Relaxed crystal structures

Eu2TeI2 (P-3m1), relaxed in r2SCAN+rVV10:
{"group": "P-3m1", "cell": {"a": 4.624, "c": 10.781}, "sites": [["Eu", "2d", "1/3", "2/3", 0.1751], ["Te", "1a", 0, 0, 0], ["I", "2d", "1/3", "2/3", 0.6563]]}

Eu2SeF2 (P-3m1), relaxed in r2SCAN+rVV10:
{"group": "P-3m1", "cell": {"a": 4.153, "c": 6.966}, "sites": [["Eu", "2d", "1/3", "2/3", 0.2637], ["Se", "1a", 0, 0, 0], ["F", "2d", "1/3", "2/3", 0.6171]]}

EuH2S2 (P-3m1), relaxed in r2SCAN+rVV10:
{"group": "P-3m1", "cell": {"a": 4.504, "c": 5.808}, "sites": [["Eu", "1a", 0, 0, 0], ["S", "2d", "1/3", "2/3", 0.2384], ["H", "2d", "1/3", "2/3", 0.4702]]}

Eu2TeCl2 (P-3m1), relaxed in r2SCAN+rVV10:
{"group": "P-3m1", "cell": {"a": 4.697, "c": 7.927}, "sites": [["Eu", "2d", "1/3", "2/3", 0.2393], ["Te", "1a", 0, 0, 0], ["Cl", "2d", "1/3", "2/3", 0.6257]]}

Eu2TeBr2 (P-3m1), relaxed in r2SCAN+rVV10:
{"group": "P-3m1", "cell": {"a": 4.594, "c": 9.434}, "sites": [["Eu", "2d", "1/3", "2/3", 0.2032], ["Te", "1a", 0, 0, 0], ["Br", "2d", "1/3", "2/3", 0.6431]]}

Eu2SeCl2 (P-3m1), relaxed in r2SCAN+rVV10:
{"group": "P-3m1", "cell": {"a": 4.514, "c": 7.889}, "sites": [["Eu", "2d", "1/3", "2/3", 0.2183], ["Se", "1a", 0, 0, 0], ["Cl", "2d", "1/3", "2/3", 0.6307]]}

Li2EuSe2 (P-3m1), relaxed in r2SCAN+rVV10:
{"group": "P-3m1", "cell": {"a": 4.26, "c": 7.044}, "sites": [["Eu", "1a", 0, 0, 0], ["Se", "2d", "1/3", "2/3", 0.2562], ["Li", "2d", "1/3", "2/3", 0.622]]}

Na2EuS2 (P-3m1), relaxed in r2SCAN+rVV10:
{"group": "P-3m1", "cell": {"a": 4.367, "c": 7.151}, "sites": [["Eu", "1a", 0, 0, 0], ["S", "2d", "1/3", "2/3", 0.2285], ["Na", "2d", "1/3", "2/3", 0.6281]]}

Eu2SF2 (P-3m1), relaxed in r2SCAN+rVV10:
{"group": "P-3m1", "cell": {"a": 4.081, "c": 6.797}, "sites": [["Eu", "2d", "1/3", "2/3", 0.2544], ["S", "1a", 0, 0, 0], ["F", "2d", "1/3", "2/3", 0.6187]]}

Eu2TeCl2 (P-3m1), relaxed in PBE:
{"group": "P-3m1", "cell": {"a": 4.731, "c": 8.072}, "sites": [["Eu", "2d", "1/3", "2/3", 0.2366], ["Te", "1a", 0, 0, 0], ["Cl", "2d", "1/3", "2/3", 0.6275]]}
